Relaxed surfaces of ZnMoN2 (P63/mmc)

Miller indices refer to the conventional cell with roughly a = 2.9 Å, c = 10.7 Å. A slab's termination, or an adsorbate's site, needn't be the most stable one. Unless it was free, the lattice is the bulk crystal's, which may come from another functional.

A (0001) slab (4 Mo, 8 N and 4 Zn atoms), relaxed in r2SCAN:
16
Lattice="2.9049 0 0 0 5.0314 0 0 0 25.2745" pbc="T T F"
Zn 0 0.082 7.542
N 1.452 4.249 8.685
N 0 1.634 8.775
Mo 0 3.335 9.902
Mo 1.452 0.849 10.008
N 1.452 4.158 11.225
N 0 1.705 11.282
Zn 1.452 2.535 12.648
Zn 0 5.012 12.626
N 1.452 0.81 13.993
N 0 3.389 14.049
Mo 0 1.667 15.266
Mo 1.452 4.212 15.373
N 1.452 0.881 16.5
N 0 3.298 16.589
Zn 1.452 2.434 17.732

A (0001) slab (2 Mo, 4 N and 2 Zn atoms), relaxed in r2SCAN with the first 4 atoms held:
8
Lattice="2.9049 0 0 -1.4524 2.5157 0 0 0 23.891" pbc="T T F"
N 1.452 0.839 9.87
Zn 0 0 11.254
N 0 1.677 12.637
Mo 1.452 0.839 13.927
N 1.452 0.839 7.449
Mo 0 1.677 8.516
N 0 1.677 15.204
Zn 0 0 16.645
